Relaxed structures from a DFT study of a free-standing (010) film of 5 cation layers cut from non-polar orthorhombic (Pbcn) HfO2; indexed on a 4.9 × 5.7 × 5.2 Å cell, bare

They can include metastable forms, forms that only their symmetry keeps from distorting, and reference structures, such as a clean host or a free molecule. Many lattices were held, and may come from another functional. Learned potentials proposed many of the starting structures, and made any amorphous part.

A film (10 Hf and 20 O atoms), relaxed in r2SCAN+rVV10:
30
Lattice="4.8995 0 0 0 5.2045 0 0 0 27" pbc="T T F"
O 1.207 0.171 6.991
O 3.697 2.466 6.991
Hf 0.002 3.92 7.646
Hf 2.452 1.318 8.088
O 1.322 2.935 8.697
O 3.582 4.907 8.697
O 1.326 0.372 9.804
O 3.579 2.267 9.803
Hf 2.452 3.921 10.304
Hf 0.003 1.319 11.019
O 1.114 3.003 11.503
O 3.79 4.841 11.503
O 1.116 0.404 12.655
O 3.788 2.235 12.655
Hf 0.002 3.922 13.121
Hf 2.452 1.319 13.88
O 1.339 3.006 14.345
O 3.565 4.837 14.345
O 1.341 0.401 15.497
O 3.564 2.238 15.497
Hf 2.452 3.922 15.981
Hf 0.002 1.319 16.696
O 1.129 2.975 17.197
O 3.775 4.869 17.197
O 1.132 0.334 18.304
O 3.772 2.304 18.304
Hf 0.002 3.921 18.913
Hf 2.452 1.319 19.355
O 1.247 2.774 20.009
O 3.656 5.068 20.009
